Relaxed structures from a DFT study of these cases:
- a Si vacancy with added H near the interface of SiO2 on Si(001) (model 3)
- a Si vacancy near the interface of SiO2 on Si(001) (model 3)

They can include metastable forms and reference structures, such as a clean host or a free molecule. Learned potentials proposed many of the starting structures, and made any amorphous part.

A periodic cell (H7O69Si132, net moment 1 μB), relaxed in r2SCAN:
208
Lattice="10.8886 0 0 0 10.8886 0 0.5359 0.1607 30.0152" pbc="T T T"
O 8.336 2.675 0.249
O 2.829 8.16 0.156
Si 4.406 4.092 0.635
Si 1.672 7.072 0.612
Si 3.946 9.284 0.631
Si 1.301 1.246 0.725
Si 9.148 9.072 0.74
Si 7.257 1.54 0.774
Si 9.455 3.742 0.832
Si 7.468 7.339 0.772
Si 2.828 5.38 1.858
Si 5.59 8.17 1.945
Si 8.34 5.478 1.977
Si 0.099 8.174 1.968
Si 2.841 10.881 1.982
Si 5.68 2.741 2.052
Si 8.303 10.81 2.095
Si 0.059 2.58 2.181
Si 4.243 1.346 3.334
Si 1.503 4.046 3.328
Si 4.235 6.722 3.27
Si 6.994 4.112 3.406
Si 9.732 6.751 3.383
Si 1.467 9.521 3.356
Si 6.855 9.522 3.413
Si 9.642 1.221 3.517
Si 2.86 8.101 4.646
Si 2.868 2.693 4.699
Si 0.175 5.386 4.745
Si 5.568 5.418 4.726
Si 8.29 8.12 4.699
Si 8.298 2.675 4.767
Si 0.149 10.797 4.821
Si 5.544 10.88 4.771
Si 1.51 1.326 6.09
Si 6.934 1.316 6.132
Si 4.222 4.043 6.088
Si 9.682 4.023 6.095
Si 1.533 6.76 6.084
Si 6.942 6.764 6.084
Si 9.644 9.44 6.125
Si 4.188 9.463 6.066
Si 8.309 5.387 7.437
Si 5.566 8.114 7.438
Si 2.845 10.828 7.432
Si 5.585 2.692 7.455
Si 11.018 2.657 7.457
Si 2.872 5.398 7.471
Si 0.136 8.084 7.454
Si 8.293 10.807 7.494
Si 4.219 1.308 8.761
Si 9.655 1.305 8.84
Si 1.48 4.021 8.801
Si 6.959 4.038 8.821
Si 9.672 6.719 8.82
Si 4.24 6.762 8.846
Si 6.926 9.411 8.849
Si 1.485 9.469 8.8
Si 2.858 2.657 10.114
Si 5.555 10.837 10.118
Si 8.305 2.687 10.21
Si 5.617 5.385 10.203
Si 11.023 5.367 10.187
Si 8.277 7.988 10.224
Si 2.848 8.131 10.182
Si 11.015 10.807 10.173
Si 1.551 1.275 11.477
Si 6.876 1.304 11.488
Si 4.194 4.029 11.476
Si 1.506 6.726 11.533
Si 9.625 9.42 11.494
Si 4.224 9.513 11.519
Si 9.688 4.029 11.606
Si 6.991 6.574 11.719
Si 5.441 2.608 12.836
Si 0.265 2.667 12.818
Si 10.945 8.024 12.847
Si 5.629 8.157 12.819
Si 8.244 10.815 12.785
Si 2.94 5.423 12.893
Si 2.856 10.854 12.925
Si 8.361 5.137 13.264
H 6.271 3.507 13.687
Si 9.625 1.351 13.988
Si 1.418 9.411 14.11
Si 1.584 4.062 14.231
Si 4.291 6.896 14.213
Si 6.904 9.521 14.232
Si 4.134 1.385 14.354
Si 9.656 6.763 14.394
Si 8.434 2.99 15.174
Si 10.904 10.797 15.343
Si 2.849 8.22 15.532
Si 11.165 5.437 15.609
Si 5.606 10.957 15.596
Si 8.271 8.243 15.663
Si 3.074 3.02 15.775
Si 5.741 5.931 15.787
O 1.079 0.922 16.067
Si 7.285 1.39 16.668
Si 10.099 3.682 16.69
Si 4.215 4.701 16.936
Si 1.808 6.633 16.907
Si 4.041 9.72 16.871
Si 9.388 9.889 16.851
O 8.391 0.277 17.205
Si 0.808 2.047 17.205
O 2.325 2.648 17.247
Si 6.91 7.277 17.321
O 2.977 5.647 17.496
H 3.108 10.672 17.535
O 6.808 2.212 17.99
H 9.564 4.029 18.02
O 1.036 7.374 18.136
O 9.92 9.155 18.233
O 4.976 4.113 18.251
Si 5.386 8.671 18.422
O 11.164 1.261 18.518
Si 6.339 3.495 18.851
O 7.55 4.576 18.933
O 9.555 6.556 18.913
Si 10.585 7.82 18.91
Si 7.987 6.136 19.15
O 5.989 9.943 19.286
O 4.768 7.633 19.547
Si 10.928 1.311 20.115
O 5.952 3.026 20.336
O 11.037 8.225 20.409
O 9.345 1.278 20.521
O 0.726 2.676 20.605
O 0.705 10.855 20.744
O 4.619 0.816 20.836
O 7.774 6.413 20.753
Si 5.66 10.474 20.785
O 3.328 3.076 20.93
Si 4.752 2.388 21.206
Si 4.592 7.728 21.16
O 7.041 0.124 21.404
O 1.624 5.031 21.372
Si 10.931 9.514 21.378
Si 1.844 3.413 21.501
O 3.064 7.336 21.512
Si 8.61 0.34 21.636
O 4.991 9.24 21.605
O 9.348 9.789 21.62
O 5.536 6.697 21.964
Si 7.04 6.157 22.182
Si 2.347 6.128 22.315
O 7.022 4.591 22.628
O 5.217 2.604 22.744
O 0.774 9.217 22.777
O 1.606 2.846 22.993
O 8.785 1.01 23.088
O 3.475 5.289 23.119
O 1.338 6.739 23.411
O 7.719 6.999 23.387
Si 6.224 3.548 23.592
H 2.051 3.245 23.748
Si 0.672 8.109 23.945
O 10.033 7.786 24.276
O 7.203 2.586 24.448
Si 8.084 1.228 24.519
O 5.362 4.415 24.657
Si 3.923 5.138 24.653
Si 8.601 7.244 24.722
O 7.174 10.815 24.912
O 2.765 4.191 25.298
O 1.394 8.656 25.265
O 4.019 6.583 25.352
O 8.752 5.836 25.529
O 9.288 1.434 25.577
O 7.965 8.385 25.688
O 5.441 8.824 25.724
Si 6.88 9.566 25.918
H 2.847 10.631 25.888
O 0.754 2.676 26.143
Si 4.539 7.668 26.437
Si 2.157 9.461 26.44
Si 2.032 3.558 26.594
Si 10.159 2.237 26.666
O 9.375 3.623 27.002
Si 8.974 5.199 27.003
O 3.252 8.422 27.074
O 3.108 2.611 27.336
O 5.28 4.143 27.418
O 6.925 10.186 27.42
O 5.39 6.83 27.545
O 1.087 9.963 27.549
O 1.613 4.779 27.557
O 5.361 1.431 27.745
O 10.174 6.036 27.734
O 7.592 5.356 27.818
O 10.37 1.202 27.905
Si 4.559 2.808 28.014
Si 6.011 5.435 28.1
Si 6.146 0.219 28.495
Si 0.581 5.508 28.561
Si 11.023 10.76 28.584
O 9.914 9.729 29.181
O 1.397 6.694 29.296
O 5.103 10.168 29.308
H 7.716 7.257 29.356
O 7.213 0.913 29.482
O 4.41 3.098 29.602
O 10.931 4.413 29.614
H 2.365 2.34 29.743
O 5.764 5.337 29.708
O 0.962 0.3 29.902

A periodic cell (H7O69Si132, charge -1), relaxed in r2SCAN:
208
Lattice="10.8886 0 0 0 10.8886 0 0.5359 0.1607 30.0152" pbc="T T T"
O 2.772 8.213 0.143
O 8.279 2.72 0.245
Si 4.372 4.11 0.645
Si 1.621 7.116 0.603
Si 3.898 9.333 0.615
Si 1.255 1.313 0.723
Si 9.113 9.115 0.741
Si 7.213 1.575 0.783
Si 9.392 3.79 0.838
Si 7.417 7.398 0.765
Si 2.777 5.42 1.84
Si 5.537 8.226 1.938
Si 2.796 0.052 1.969
Si 8.277 5.537 1.972
Si 0.054 8.219 1.974
Si 5.637 2.781 2.072
Si 8.265 10.856 2.099
Si 10.886 2.631 2.182
Si 4.182 1.403 3.342
Si 1.441 4.106 3.323
Si 4.172 6.778 3.255
Si 1.413 9.588 3.349
Si 6.929 4.19 3.41
Si 9.667 6.809 3.385
Si 6.796 9.583 3.41
Si 9.582 1.283 3.527
Si 2.805 8.165 4.633
Si 2.803 2.759 4.701
Si 0.112 5.448 4.743
Si 5.491 5.492 4.735
Si 8.227 8.185 4.702
Si 5.487 0.056 4.773
Si 8.235 2.757 4.758
Si 0.096 10.863 4.825
Si 1.447 1.4 6.101
Si 6.863 1.417 6.118
Si 4.138 4.119 6.099
Si 9.614 4.095 6.097
Si 1.468 6.835 6.069
Si 6.861 6.85 6.092
Si 4.122 9.53 6.061
Si 9.575 9.516 6.125
Si 8.223 5.457 7.424
Si 10.966 8.157 7.443
Si 2.785 10.895 7.435
Si 8.231 0.039 7.468
Si 10.946 2.732 7.466
Si 5.505 2.77 7.463
Si 2.778 5.477 7.48
Si 5.498 8.218 7.46
Si 4.145 1.378 8.775
Si 1.374 4.106 8.826
Si 6.887 4.109 8.828
Si 4.158 6.841 8.838
Si 9.587 6.801 8.78
Si 1.415 9.547 8.803
Si 6.849 9.599 8.833
Si 9.597 1.378 8.863
Si 2.762 2.714 10.105
Si 8.246 8.194 10.106
Si 5.498 0.102 10.203
Si 8.223 2.746 10.229
Si 10.849 5.424 10.2
Si 5.54 5.477 10.183
Si 2.769 8.212 10.181
Si 10.965 10.885 10.207
Si 4.113 4.072 11.433
Si 1.459 1.377 11.536
Si 1.34 6.82 11.464
Si 6.935 6.865 11.514
Si 9.555 9.523 11.529
Si 4.126 9.627 11.528
Si 6.814 1.478 11.637
Si 9.49 4.112 11.68
Si 2.752 5.456 12.714
Si 5.545 8.256 12.776
Si 11.007 2.736 12.89
Si 10.874 8.097 12.887
Si 8.16 10.86 12.88
Si 2.828 0.069 12.978
Si 5.418 2.906 12.996
Si 8.068 5.502 13.094
Si 4.337 6.653 13.932
Si 9.672 1.235 14.117
Si 1.503 9.358 14.132
Si 1.604 4.05 14.196
Si 6.871 9.463 14.311
Si 4.225 1.424 14.404
Si 6.008 4.858 14.356
Si 9.62 6.739 14.41
H 7.605 3.468 15.249
Si 2.998 8.037 15.4
Si 10.96 10.653 15.436
Si 0.317 5.367 15.616
Si 3.264 3.148 15.705
Si 8.119 8.004 15.748
Si 5.639 10.918 15.724
Si 8.608 2.487 15.772
O 1.115 0.788 16.191
Si 4.866 4.882 16.567
Si 4.091 9.525 16.829
Si 10.316 3.618 16.88
Si 2.063 6.464 16.851
Si 9.427 9.559 16.901
Si 7.401 1.001 17.096
O 2.546 2.659 17.153
O 3.479 5.664 17.193
Si 1.051 2.011 17.25
Si 6.717 6.836 17.336
H 3.055 10.353 17.512
O 8.426 10.69 17.571
O 5.481 3.888 17.717
O 10.255 8.829 18.114
O 1.303 6.972 18.228
H 9.959 3.982 18.265
O 6.953 1.837 18.437
Si 5.423 8.45 18.396
O 0.614 1.295 18.645
Si 6.499 3.347 18.834
O 9.663 6.368 18.931
Si 10.814 7.521 18.898
O 7.764 4.35 19.046
Si 8.073 5.971 19.14
O 6.009 9.77 19.229
O 4.68 7.543 19.568
Si 11.019 1.199 20.171
O 5.696 3.255 20.227
O 9.407 1.077 20.431
O 11.195 8.038 20.393
O 4.743 0.809 20.675
O 7.817 6.331 20.735
Si 5.692 10.392 20.687
O 0.771 10.707 20.761
O 0.611 2.556 20.884
O 3.21 2.886 21.02
Si 4.72 2.36 21.136
Si 4.57 7.696 21.168
Si 10.996 9.339 21.332
O 7.091 10.856 21.337
Si 8.665 0.15 21.547
O 1.622 4.939 21.476
O 9.399 9.592 21.521
O 3.065 7.273 21.592
O 4.938 9.235 21.558
Si 1.79 3.316 21.662
O 5.571 6.711 21.968
Si 7.063 6.13 22.149
Si 2.376 6.048 22.383
O 7.022 4.568 22.608
O 5.272 2.53 22.656
O 0.778 9.073 22.772
O 8.852 0.814 23.012
O 3.543 5.211 23.139
O 1.617 2.834 23.192
O 7.748 6.969 23.365
Si 6.259 3.47 23.526
O 1.399 6.64 23.524
H 2.091 3.279 23.901
Si 0.691 8.018 23.982
O 7.288 2.503 24.311
O 10.06 7.679 24.334
Si 8.163 1.147 24.426
O 5.397 4.263 24.655
Si 4.005 5.074 24.669
Si 8.592 7.191 24.721
O 7.233 10.777 24.907
O 4.157 6.532 25.336
O 1.387 8.646 25.282
O 2.809 4.212 25.362
O 9.37 1.418 25.47
O 8.672 5.776 25.527
O 7.973 8.345 25.691
O 5.459 8.83 25.733
Si 6.911 9.549 25.922
H 2.875 10.591 25.922
O 0.771 2.709 26.156
Si 4.586 7.644 26.43
Si 2.173 9.421 26.457
Si 10.172 2.217 26.612
Si 2.049 3.57 26.634
O 9.345 3.572 26.972
Si 8.954 5.15 26.992
O 3.266 8.352 27.05
O 3.11 2.596 27.363
O 5.267 4.161 27.429
O 6.939 10.189 27.421
O 1.637 4.775 27.619
O 5.442 6.841 27.56
O 1.118 9.925 27.584
O 5.381 1.449 27.726
O 10.178 6.002 27.664
O 10.366 1.165 27.837
O 7.607 5.311 27.866
Si 4.567 2.812 28.021
Si 6.024 5.434 28.124
Si 6.142 0.226 28.486
Si 0.558 5.524 28.56
Si 11.029 10.757 28.569
O 9.907 9.749 29.179
O 1.334 6.741 29.288
H 7.668 7.319 29.345
O 5.07 10.189 29.279
O 7.184 0.922 29.498
O 4.417 3.094 29.609
O 10.87 4.458 29.619
O 5.747 5.349 29.724
H 2.314 2.433 29.762
O 0.946 0.36 29.876

A periodic cell (H7O69Si132, charge -1), relaxed in r2SCAN:
208
Lattice="10.8886 0 0 0 10.8886 0 0.5359 0.1607 30.0152" pbc="T T T"
O 2.843 8.158 0.16
O 8.349 2.675 0.252
Si 4.431 4.099 0.648
Si 1.689 7.07 0.629
Si 3.956 9.284 0.645
Si 1.32 1.246 0.731
Si 7.269 1.542 0.786
Si 9.471 3.737 0.84
Si 7.489 7.342 0.78
Si 9.167 9.077 0.754
Si 2.849 5.382 1.871
Si 8.364 5.48 1.981
Si 0.119 8.177 1.983
Si 5.609 8.171 1.951
Si 2.855 10.88 1.995
Si 5.702 2.746 2.07
Si 8.318 10.813 2.106
Si 0.073 2.574 2.187
Si 4.261 1.345 3.346
Si 1.524 4.04 3.336
Si 4.259 6.724 3.283
Si 7.028 4.116 3.417
Si 9.753 6.749 3.394
Si 1.489 9.521 3.373
Si 6.873 9.52 3.424
Si 9.661 1.22 3.53
Si 2.89 2.692 4.713
Si 5.598 5.418 4.735
Si 2.887 8.104 4.663
Si 8.311 8.118 4.709
Si 8.332 2.681 4.785
Si 0.2 5.384 4.754
Si 0.173 10.8 4.835
Si 5.566 10.88 4.783
Si 1.536 1.325 6.109
Si 6.955 1.327 6.138
Si 4.254 4.042 6.094
Si 9.729 4.017 6.122
Si 1.561 6.756 6.093
Si 6.969 6.761 6.099
Si 9.664 9.443 6.13
Si 4.215 9.463 6.089
Si 8.335 5.373 7.445
Si 0.189 2.662 7.503
Si 5.605 2.691 7.473
Si 2.911 5.398 7.475
Si 0.159 8.085 7.452
Si 5.595 8.11 7.459
Si 2.874 10.835 7.456
Si 8.316 10.822 7.49
Si 4.244 1.315 8.8
Si 6.982 4.032 8.84
Si 9.705 6.709 8.808
Si 6.952 9.437 8.846
Si 1.505 9.468 8.804
Si 9.673 1.312 8.851
Si 1.582 4.015 8.85
Si 4.267 6.748 8.867
Si 5.579 10.843 10.145
Si 2.979 2.683 10.233
Si 8.313 2.672 10.233
Si 0.185 5.359 10.164
Si 5.644 5.373 10.233
Si 8.301 8.001 10.179
Si 2.868 8.13 10.185
Si 11.044 10.818 10.171
Si 1.568 1.29 11.491
Si 6.874 1.302 11.548
Si 1.549 6.703 11.529
Si 9.665 9.389 11.455
Si 4.225 9.52 11.53
Si 9.712 4.059 11.563
Si 4.413 3.98 11.675
Si 7.029 6.615 11.673
Si 8.249 10.734 12.732
Si 11.115 2.66 12.805
Si 10.976 8.019 12.827
Si 5.616 8.138 12.811
Si 2.98 5.395 12.899
Si 2.863 10.876 12.94
Si 8.351 5.173 13.15
Si 5.772 2.639 13.18
Si 9.538 1.333 13.931
Si 1.388 9.443 14.095
Si 1.553 4.067 14.194
Si 4.238 6.923 14.226
Si 6.865 9.512 14.222
Si 9.632 6.772 14.31
Si 4.143 1.399 14.372
Si 8.027 2.883 14.85
H 6.626 5.064 15.266
Si 10.821 10.798 15.306
Si 11.062 5.393 15.55
Si 2.752 8.199 15.525
Si 8.225 8.208 15.624
Si 5.522 10.89 15.624
Si 2.979 3.015 15.771
Si 5.613 5.969 15.873
O 0.977 0.905 16.084
Si 9.802 3.634 16.403
Si 7.21 1.346 16.609
Si 9.313 9.867 16.811
Si 1.695 6.587 16.878
Si 3.947 9.669 16.894
Si 4.101 4.683 16.974
Si 0.594 2.107 17.109
O 8.327 0.255 17.187
O 2.099 2.743 17.197
Si 6.863 7.317 17.338
O 2.868 5.636 17.522
H 3.034 10.653 17.544
H 9.258 4.019 17.724
O 6.773 2.236 17.919
O 0.951 7.361 18.107
O 9.84 9.143 18.209
O 4.882 4.074 18.275
Si 5.338 8.684 18.443
O 10.967 1.399 18.478
Si 6.274 3.469 18.825
O 9.49 6.533 18.909
Si 10.504 7.808 18.877
O 7.452 4.582 18.961
Si 7.915 6.138 19.142
O 5.914 9.966 19.317
O 4.775 7.62 19.586
Si 10.824 1.36 20.075
O 5.907 2.955 20.308
O 10.963 8.225 20.377
O 9.259 1.328 20.549
O 0.671 2.68 20.62
O 0.607 10.872 20.639
O 7.723 6.432 20.753
Si 5.596 10.478 20.819
O 4.532 0.8 20.9
O 3.283 3.087 20.934
Si 4.7 2.382 21.206
Si 4.574 7.72 21.189
Si 10.861 9.537 21.31
O 6.972 0.145 21.444
O 1.574 5.035 21.383
Si 1.796 3.415 21.501
O 3.039 7.331 21.517
Si 8.546 0.358 21.643
O 4.958 9.232 21.647
O 9.283 9.807 21.587
O 5.508 6.699 22.023
Si 7.023 6.163 22.188
Si 2.297 6.139 22.315
O 7.013 4.593 22.625
O 5.175 2.633 22.739
O 0.729 9.262 22.708
O 1.569 2.852 23
O 8.755 0.994 23.109
O 3.414 5.3 23.134
O 1.279 6.781 23.387
O 7.734 6.995 23.387
Si 6.198 3.558 23.583
H 2.04 3.245 23.742
Si 0.65 8.178 23.898
O 10.016 7.885 24.292
O 7.163 2.588 24.445
Si 8.053 1.235 24.533
O 5.345 4.441 24.644
Si 3.898 5.147 24.654
Si 8.605 7.272 24.72
O 7.145 10.823 24.936
O 1.423 8.743 25.185
O 2.763 4.181 25.309
O 3.992 6.59 25.359
O 8.807 5.868 25.525
O 9.255 1.461 25.59
O 7.927 8.38 25.696
O 5.409 8.837 25.748
Si 6.855 9.57 25.936
H 2.872 10.672 25.928
O 0.745 2.675 26.159
Si 4.503 7.675 26.448
Si 2.146 9.496 26.418
Si 2.023 3.561 26.606
Si 10.141 2.253 26.676
O 9.372 3.649 27.007
Si 8.98 5.228 27.004
O 3.205 8.426 27.064
O 3.099 2.622 27.362
O 5.274 4.149 27.418
O 6.919 10.186 27.437
O 1.599 4.797 27.546
O 1.043 9.979 27.501
O 5.348 6.836 27.56
O 5.357 1.436 27.75
O 7.575 5.394 27.775
O 10.165 6.053 27.77
O 10.344 1.216 27.914
Si 4.559 2.815 28.025
Si 6 5.447 28.097
Si 6.143 0.228 28.51
Si 0.583 5.513 28.577
Si 11.02 10.774 28.577
O 9.926 9.741 29.194
O 1.408 6.689 29.313
O 5.099 10.177 29.318
H 7.741 7.262 29.361
O 7.213 0.925 29.49
O 4.433 3.104 29.612
O 10.947 4.398 29.614
O 5.786 5.337 29.706
H 2.397 2.357 29.774
O 1.003 0.313 29.863

A periodic cell (H7O69Si132, charge -2, net moment 1 μB), relaxed in r2SCAN:
208
Lattice="10.8886 0 0 0 10.8886 0 0.5359 0.1607 30.0152" pbc="T T T"
O 2.766 8.221 0.144
O 8.276 2.725 0.25
Si 1.619 7.128 0.63
Si 3.891 9.336 0.639
Si 4.368 4.116 0.671
Si 1.259 1.324 0.751
Si 7.212 1.587 0.811
Si 7.419 7.407 0.797
Si 9.107 9.121 0.768
Si 9.386 3.789 0.866
Si 2.772 5.427 1.853
Si 2.794 0.055 1.985
Si 8.28 5.541 1.988
Si 0.046 8.229 1.989
Si 5.531 8.236 1.952
Si 5.636 2.79 2.091
Si 8.259 10.86 2.114
Si 10.877 2.627 2.2
Si 1.437 4.106 3.331
Si 4.164 6.788 3.266
Si 4.176 1.412 3.354
Si 6.926 4.203 3.426
Si 9.663 6.817 3.4
Si 1.408 9.593 3.363
Si 6.79 9.591 3.425
Si 9.57 1.286 3.547
Si 2.8 8.17 4.628
Si 2.797 2.765 4.697
Si 0.108 5.449 4.739
Si 5.481 5.503 4.735
Si 8.222 8.193 4.69
Si 5.478 0.064 4.773
Si 8.226 2.766 4.753
Si 0.09 10.866 4.828
Si 1.442 1.406 6.098
Si 6.857 1.426 6.114
Si 4.129 4.125 6.095
Si 9.607 4.097 6.093
Si 1.466 6.838 6.063
Si 6.857 6.862 6.086
Si 4.114 9.533 6.056
Si 9.566 9.516 6.121
Si 5.497 2.777 7.448
Si 8.216 5.461 7.406
Si 5.491 8.225 7.445
Si 10.959 8.158 7.425
Si 2.779 10.898 7.419
Si 8.224 0.044 7.451
Si 10.938 2.737 7.452
Si 2.771 5.481 7.468
Si 4.137 1.384 8.759
Si 9.586 1.385 8.847
Si 1.364 4.111 8.813
Si 6.879 4.116 8.812
Si 4.149 6.848 8.822
Si 9.578 6.805 8.764
Si 1.406 9.551 8.784
Si 6.842 9.605 8.819
Si 2.754 2.719 10.085
Si 8.239 8.198 10.087
Si 5.49 0.109 10.184
Si 8.213 2.753 10.21
Si 10.838 5.429 10.183
Si 5.531 5.482 10.163
Si 2.76 8.218 10.161
Si 10.956 10.89 10.185
Si 4.104 4.076 11.412
Si 1.331 6.825 11.445
Si 1.451 1.38 11.516
Si 6.926 6.871 11.496
Si 9.548 9.526 11.51
Si 4.118 9.632 11.508
Si 6.806 1.483 11.62
Si 9.478 4.116 11.666
Si 2.743 5.461 12.694
Si 5.538 8.263 12.757
Si 10.999 2.74 12.869
Si 10.869 8.105 12.868
Si 8.155 10.863 12.861
Si 2.819 0.072 12.958
Si 5.406 2.912 12.978
Si 8.057 5.511 13.082
Si 4.326 6.663 13.913
Si 9.669 1.237 14.099
Si 1.495 9.366 14.118
Si 1.595 4.055 14.176
Si 5.989 4.869 14.336
Si 6.866 9.47 14.295
Si 4.216 1.424 14.386
Si 9.612 6.75 14.394
H 7.593 3.465 15.233
Si 2.993 8.045 15.386
Si 10.954 10.659 15.425
Si 0.31 5.376 15.597
Si 3.244 3.138 15.687
Si 8.12 8.018 15.735
Si 5.635 10.923 15.71
Si 8.601 2.488 15.751
O 1.104 0.787 16.198
Si 4.837 4.853 16.53
Si 2.058 6.469 16.831
Si 4.095 9.523 16.822
Si 10.303 3.628 16.86
Si 9.423 9.569 16.885
Si 7.396 1.008 17.083
O 2.53 2.663 17.146
Si 1.034 2.02 17.242
O 3.473 5.663 17.171
Si 6.728 6.848 17.326
H 3.063 10.351 17.512
O 8.425 10.701 17.564
O 5.477 3.897 17.7
O 10.25 8.834 18.103
H 9.942 3.988 18.245
O 1.302 6.977 18.215
O 6.954 1.851 18.426
Si 5.435 8.453 18.387
O 0.599 1.322 18.649
Si 6.494 3.361 18.819
O 9.668 6.372 18.938
Si 10.815 7.528 18.884
O 7.754 4.366 19.046
Si 8.071 5.988 19.137
O 6.008 9.78 19.227
O 4.693 7.55 19.568
Si 11.011 1.218 20.174
O 5.685 3.268 20.21
O 9.4 1.098 20.443
O 11.198 8.053 20.38
O 4.737 0.821 20.666
O 7.819 6.339 20.739
Si 5.688 10.404 20.68
O 0.762 10.722 20.757
O 0.609 2.568 20.895
O 3.208 2.896 21.029
Si 4.719 2.372 21.128
Si 4.577 7.707 21.166
Si 10.989 9.349 21.32
O 7.084 10.873 21.336
O 1.622 4.951 21.488
O 9.39 9.6 21.504
Si 8.658 0.159 21.55
O 3.072 7.279 21.59
O 4.934 9.25 21.555
Si 1.79 3.328 21.673
O 5.577 6.732 21.978
Si 7.069 6.143 22.155
Si 2.38 6.062 22.39
O 5.28 2.535 22.644
O 7.017 4.581 22.614
O 0.764 9.085 22.764
O 8.848 0.804 23.022
O 1.617 2.846 23.203
O 3.542 5.224 23.151
O 7.76 6.976 23.372
Si 6.257 3.476 23.527
O 1.4 6.662 23.524
H 2.074 3.299 23.918
Si 0.69 8.039 23.984
O 7.29 2.509 24.305
O 10.063 7.696 24.348
Si 8.162 1.152 24.437
O 5.386 4.255 24.657
Si 4.001 5.079 24.683
Si 8.595 7.203 24.736
O 7.228 10.788 24.923
O 4.17 6.538 25.342
O 1.397 8.678 25.27
O 2.796 4.229 25.372
O 9.372 1.431 25.472
O 8.677 5.79 25.54
O 7.971 8.36 25.697
O 5.458 8.838 25.752
Si 6.908 9.562 25.946
H 2.887 10.601 25.948
O 0.771 2.716 26.166
Si 4.586 7.649 26.447
Si 2.172 9.432 26.47
Si 10.172 2.225 26.625
Si 2.046 3.58 26.653
O 9.342 3.581 26.972
Si 8.957 5.161 27.009
O 3.255 8.349 27.051
O 3.115 2.606 27.365
O 5.269 4.169 27.438
O 6.936 10.202 27.44
O 1.631 4.78 27.638
O 5.439 6.845 27.574
O 1.105 9.932 27.582
O 5.378 1.454 27.739
O 10.182 6.008 27.675
O 10.36 1.166 27.84
O 7.605 5.321 27.871
Si 4.569 2.821 28.039
Si 6.023 5.439 28.146
Si 6.137 0.235 28.515
Si 0.556 5.53 28.59
Si 11.028 10.766 28.587
O 9.912 9.762 29.2
O 1.336 6.746 29.306
O 5.063 10.193 29.294
H 7.66 7.32 29.379
O 7.176 0.937 29.518
O 4.415 3.107 29.62
O 10.858 4.462 29.635
O 5.747 5.351 29.74
H 2.321 2.458 29.803
O 0.968 0.382 29.868
